Relaxed point defects in Sr2GaTaO6 (I4/m)

Each is one defect in a periodic cell, named by the atoms that it adds and removes. Nearby atoms may have rearranged, and its site needn't be the most stable one. Unless it was free, the lattice is the bulk crystal's, which may come from another functional.

Na in place of one Sr atom (Ga6NaO36Sr11Ta6, charge -1), loosely relaxed in r2SCAN:
60
Lattice="-2.7807 -8.342 3.9634 -8.342 2.7807 3.9634 -8.342 -2.7807 -3.9634" pbc="T T T"
Sr -8.341 -5.568 -1.97
Sr -11.106 -2.765 -1.986
O -8.331 -2.808 -1.986
Sr -5.573 -2.766 -1.982
Ga -11.12 -11.112 0.002
Ta -8.375 -8.343 0.021
O -9.887 -7.102 -0.015
O -12.693 -6.767 -0.015
O -7.112 -6.8 0.007
Ga -11.12 -5.572 0.01
Ga -5.565 -5.568 0.003
O -9.571 -4.326 -0.019
O -12.348 -4.007 -0.009
O -6.799 -4.021 -0.004
Ta -13.9 -2.781 -0.004
Ta -8.343 -2.75 -0.024
Ta -2.779 -2.779 0
O -15.456 -1.554 -0.006
O -9.912 -1.562 0.02
O -4.326 -1.547 -0.001
O -12.676 -1.229 0.022
O -7.088 -1.247 0.031
O -1.547 -1.233 0.012
O -8.315 -8.353 1.981
O -13.96 -8.346 1.981
Na -11.118 -8.342 1.975
Sr -5.565 -8.33 1.982
O -16.673 -5.559 1.984
Sr -13.905 -5.576 1.993
Sr -8.341 -5.557 1.98
O -5.551 -5.558 1.984
O -11.108 -5.51 1.976
O -13.913 -2.791 1.98
Sr -11.113 -2.798 1.986
O -8.356 -2.792 1.977
Sr -5.577 -2.789 1.97
O -2.783 -2.79 1.978
O -11.109 0.013 1.981
Sr -8.341 0.001 1.962
O -5.545 0.01 1.98
O -17.902 -7.132 3.93
O -12.361 -7.11 3.947
O -6.791 -7.108 3.948
Ta -11.124 -5.596 3.936
O -12.355 -1.55 3.949
Ga -13.894 -8.338 3.95
Ga -8.35 -8.336 3.95
O -15.137 -6.791 3.967
O -9.553 -6.78 3.986
O -4.016 -6.804 3.954
Ta -5.528 -5.564 3.984
O -12.673 -4.333 3.964
O -7.107 -4.332 3.952
O -9.894 -4.016 3.983
Ga -8.342 -2.792 3.961
O -6.79 -1.553 3.95
O -9.57 -1.235 3.957
O -11.139 -5.574 5.938
Sr -8.335 -5.553 5.932
Sr -11.119 -2.8 5.949

Na in place of one Sr atom (Ga6NaO36Sr11Ta6, charge +1), loosely relaxed in r2SCAN:
60
Lattice="-2.7807 -8.342 3.9634 -8.342 2.7807 3.9634 -8.342 -2.7807 -3.9634" pbc="T T T"
Ga -8.356 -2.792 -3.901
Sr -11.123 -2.775 -1.975
Sr -8.357 -5.552 -1.923
O -8.326 -2.851 -1.934
Sr -5.637 -2.788 -1.922
O -9.849 -7.064 -0.1
Ga -11.146 -5.571 -0.062
O -4.308 -1.527 -0.083
Ta -8.375 -8.342 0.032
O -12.669 -6.786 -0.03
O -7.091 -6.835 0.027
Ga -5.567 -5.577 0.019
Ta -13.929 -2.813 0.034
Ta -8.357 -2.746 0.03
O -15.454 -1.546 -0.024
O -9.865 -1.432 -0.013
Ga -11.254 -0.087 0.015
Ga -5.584 0.009 0.017
O -9.668 -4.279 0.105
O -6.86 -4.056 0.084
O -12.383 -4.04 0.102
O -12.703 -1.259 0.109
O -7.067 -1.281 0.07
O -1.543 -1.24 0.079
Na -11.007 -8.631 1.844
O -10.922 0.091 1.94
O -14.019 -8.332 2.033
O -8.398 -8.314 1.994
O -16.641 -5.624 2.001
O -11.038 -5.644 1.988
Sr -8.269 -5.584 1.989
O -5.512 -5.594 1.998
Sr -13.988 -5.537 1.982
Sr -2.815 -5.48 2.041
O -13.98 -2.793 2.011
Sr -5.578 -2.787 1.968
Sr -11.128 -2.734 1.978
O -8.417 -2.75 2.016
O -2.851 -2.741 1.963
O -5.491 -0.039 2.019
Sr -5.641 -8.284 2.073
Sr -8.28 -0.087 2.073
O -11.866 -6.703 2.662
O -17.925 -7.137 3.94
O -12.651 -4.381 3.938
O -7.104 -4.318 3.932
O -12.376 -1.521 3.899
O -6.836 -1.534 3.946
O -6.823 -7.08 3.978
O -15.062 -6.785 4.034
O -4.032 -6.822 4.022
Ta -5.529 -5.549 4.019
O -9.901 -3.998 3.996
Ga -8.324 -2.779 3.993
O -9.605 -1.259 4.04
Ta -11.111 0.024 3.951
O -9.594 -6.782 4.146
Ta -11.036 -5.48 4.098
O -11.309 -5.675 5.955
Sr -8.269 -5.573 5.999
